Relaxed surfaces of InTaRu2 (Fm-3m)

Miller indices refer to the conventional cell with roughly a = 6.4 Å. A slab's termination, or an adsorbate's site, needn't be the most stable one. Unless it was free, the lattice is the bulk crystal's, which may come from another functional.

A (110) slab (7 In, 14 Ru and 7 Ta atoms), relaxed in r2SCAN+rVV10:
28
Lattice="4.4621 0 0 0 6.3103 0 0 0 28.2862" pbc="T T F"
In 0 0 7.045
Ru 2.231 1.548 7.572
Ta 0 3.155 7.609
Ru 2.231 4.762 7.572
Ta 2.231 0 9.611
Ru 0 1.558 9.65
Ru 0 4.752 9.65
In 2.231 3.155 9.725
In 0 0 11.906
Ru 2.231 1.574 11.928
Ta 0 3.155 11.905
Ru 2.231 4.736 11.928
Ta 2.231 0 14.143
Ru 0 1.579 14.143
In 2.231 3.155 14.143
Ru 0 4.732 14.143
In 0 0 16.38
Ru 2.231 1.574 16.358
Ta 0 3.155 16.382
Ru 2.231 4.736 16.358
Ru 0 1.558 18.636
In 2.231 3.155 18.561
Ru 0 4.752 18.636
Ta 2.231 0 18.675
Ru 2.231 1.548 20.714
Ta 0 3.155 20.677
Ru 2.231 4.762 20.714
In 0 0 21.241

A (100) slab (10 In, 20 Ru and 10 Ta atoms), relaxed in r2SCAN+rVV10:
40
Lattice="6.3103 0 0 0 6.3103 0 0 0 30.6758" pbc="T T F"
Ru 4.733 1.578 7.738
Ru 4.733 4.733 7.738
In 2.874 0 8.772
In 0.281 3.155 8.772
Ta 6.124 0 9.108
Ta 3.342 3.155 9.108
Ru 1.578 1.578 10.586
Ru 4.733 1.578 10.611
Ru 1.578 4.733 10.586
Ru 4.733 4.733 10.611
In 0.024 0 12.201
Ta 3.148 0 12.154
Ta 0.007 3.155 12.154
In 3.131 3.155 12.201
Ru 1.578 1.578 13.77
Ru 4.733 1.578 13.752
Ru 1.578 4.733 13.77
Ru 4.733 4.733 13.752
In 3.163 0 15.338
Ta 6.303 0 15.338
Ta 3.163 3.155 15.338
In 6.302 3.155 15.338
Ru 1.578 1.578 16.905
Ru 4.733 1.578 16.924
Ru 1.578 4.733 16.905
Ru 4.733 4.733 16.924
In 0.024 0 18.475
Ta 3.148 0 18.521
Ta 0.007 3.155 18.521
In 3.131 3.155 18.475
Ru 1.578 1.578 20.09
Ru 4.733 1.578 20.065
Ru 1.578 4.733 20.09
Ru 4.733 4.733 20.065
Ta 6.124 0 21.568
Ta 3.342 3.155 21.568
In 2.874 0 21.904
In 0.281 3.155 21.904
Ru 4.733 1.578 22.938
Ru 4.733 4.733 22.938

A (331) slab (16 In, 32 Ru and 16 Ta atoms), relaxed in r2SCAN+rVV10:
64
Lattice="4.4621 0 0 0 19.4497 0 0 0 26.4815" pbc="T T F"
In 0 0.005 7.403
Ru 0 8.141 7.967
Ru 2.231 17.917 7.992
Ta 2.231 6.672 8.428
Ta 0 16.358 8.39
In 2.231 3.458 8.503
In 0 13.185 8.468
Ru 0 5.094 8.692
Ru 2.231 14.813 8.674
Ru 0 2.071 9.298
Ru 2.231 11.77 9.302
Ta 2.231 0.546 9.554
Ta 0 10.226 9.623
Ru 2.231 8.722 9.96
Ru 0 18.406 10.009
In 0 7.168 10.43
In 2.231 16.877 10.426
Ru 2.231 5.592 10.708
Ru 0 15.299 10.692
Ta 0 4.053 11.032
Ta 2.231 13.765 10.987
Ru 2.231 2.594 11.404
Ru 0 12.283 11.386
In 0 1.031 11.789
In 2.231 10.753 11.791
Ru 0 9.23 12.155
Ru 2.231 18.953 12.153
Ta 2.231 7.655 12.543
Ta 0 17.39 12.553
Ru 0 6.143 12.902
Ru 2.231 15.847 12.893
In 0 14.326 13.227
In 2.231 4.612 13.254
Ru 0 3.091 13.588
Ru 2.231 12.795 13.58
Ta 2.231 1.548 13.929
Ta 0 11.282 13.938
Ru 2.231 9.708 14.326
Ru 0 19.435 14.328
In 0 8.185 14.691
In 2.231 17.907 14.693
Ru 2.231 6.655 15.096
Ru 0 16.344 15.077
Ta 2.231 14.884 15.45
Ta 0 5.173 15.494
Ru 2.231 3.639 15.789
Ru 0 13.346 15.774
In 0 2.061 16.055
In 2.231 11.769 16.052
Ru 2.231 0.532 16.472
Ru 0 10.216 16.522
Ta 2.231 8.712 16.859
Ta 0 18.392 16.928
Ru 0 7.168 17.18
Ru 2.231 16.867 17.184
Ru 0 4.125 17.807
Ru 2.231 13.844 17.79
In 2.231 5.753 18.014
In 0 15.48 17.979
Ta 2.231 2.579 18.091
Ta 0 12.266 18.053
Ru 0 1.021 18.49
Ru 2.231 10.797 18.514
In 2.231 18.933 19.078

A (210) slab (16 In, 32 Ru and 16 Ta atoms), relaxed in r2SCAN+rVV10:
64
Lattice="6.3103 0 0 0 14.1103 0 0 0 26.1882" pbc="T T F"
In 0 14.038 7.33
Ta 3.155 13.82 7.704
Ru 1.538 12.008 8.318
Ru 4.773 12.008 8.318
Ru 1.672 4.904 8.374
Ru 4.638 4.904 8.374
In 0 9.714 8.394
In 3.155 2.718 8.455
Ta 0 3.017 8.924
Ta 3.155 9.88 9.014
Ru 1.585 0.74 9.503
Ru 4.725 0.74 9.503
Ru 1.578 7.844 9.614
Ru 4.732 7.844 9.614
Ta 3.155 5.704 10.246
In 0 5.735 10.259
Ta 0 12.686 10.291
In 3.155 12.718 10.384
Ru 1.59 3.502 10.923
Ru 4.72 3.502 10.923
Ru 1.56 10.574 10.963
Ru 4.75 10.574 10.963
Ta 3.155 1.438 11.641
Ta 0 8.478 11.614
In 0 1.394 11.657
In 3.155 8.439 11.712
Ru 1.571 6.328 12.41
Ru 4.74 6.328 12.41
Ru 1.567 13.413 12.437
Ru 4.743 13.413 12.437
Ta 0 4.247 13.056
In 3.155 4.234 13.072
In 0 11.287 13.116
Ta 3.155 11.275 13.132
Ru 1.588 2.108 13.751
Ru 4.722 2.108 13.751
Ru 1.585 9.194 13.778
Ru 4.726 9.194 13.778
In 3.155 0.017 14.531
In 0 7.082 14.476
Ta 0 14.083 14.547
Ta 3.155 7.043 14.574
Ru 1.595 4.948 15.226
Ru 4.715 4.948 15.226
Ru 1.565 12.019 15.266
Ru 4.745 12.019 15.266
In 0 2.803 15.804
Ta 3.155 2.835 15.897
Ta 0 9.817 15.942
In 3.155 9.786 15.929
Ru 1.577 7.678 16.575
Ru 4.733 7.678 16.575
Ru 1.57 0.671 16.685
Ru 4.74 0.671 16.685
Ta 0 5.641 17.174
Ta 3.155 12.504 17.264
In 0 12.803 17.733
In 3.155 5.808 17.794
Ru 1.483 10.617 17.815
Ru 4.827 10.617 17.815
Ru 1.618 3.513 17.87
Ru 4.693 3.513 17.87
Ta 0 1.701 18.485
In 3.155 1.483 18.859
